Relaxed crystal structures

CaFe2O4 (Pnma), relaxed in r2SCAN+U:
{"group": "Pnma", "cell": {"a": 9.228, "b": 3.021, "c": 10.714}, "sites": [["Ca", "4c", 0.2436, 0.25, 0.1545], ["Fe", "4c", 0.0663, 0.25, 0.3877], ["Fe", "4c", 0.082, 0.25, 0.895], ["O", "4c", 0.0822, 0.25, 0.5737], ["O", "4c", 0.2927, 0.25, 0.8366], ["O", "4c", 0.3803, 0.25, 0.5243], ["O", "4c", 0.476, 0.25, 0.2825]]}

FeO2 (Pbca), relaxed in r2SCAN+U:
{"group": "Pbca", "cell": {"a": 4.63, "b": 4.743, "c": 5.036}, "sites": [["Fe", "4a", 0, 0, 0], ["O", "8c", 0.1623, 0.1666, 0.3637]]}

CaFe3O5 (Cmcm), relaxed in r2SCAN+U:
{"group": "Cmcm", "cell": {"a": 3.032, "b": 10.109, "c": 12.584}, "sites": [["Ca", "4c", 0, 0.5215, 0.25], ["Fe", "4a", 0, 0, 0], ["Fe", "8f", 0, 0.2669, 0.1101], ["O", "4c", 0, 0.1926, 0.25], ["O", "8f", 0, 0.3485, 0.5528], ["O", "8f", 0, 0.0969, 0.6357]]}

CaFe2O4 (P-6), relaxed in r2SCAN+U:
{"group": "P-6", "cell": {"a": 9.265, "c": 3.051}, "sites": [["Ca", "1a", 0, 0, 0], ["Ca", "1e", "2/3", "1/3", 0], ["Ca", "1d", "1/3", "2/3", 0.5], ["Fe", "3j", 0.9956, 0.344, 0], ["Fe", "3k", 0.0022, 0.6543, 0.5], ["O", "3j", 0.1249, 0.6005, 0], ["O", "3j", 0.3092, 0.1948, 0], ["O", "3k", 0.8788, 0.4, 0.5], ["O", "3k", 0.7216, 0.8232, 0.5]]}
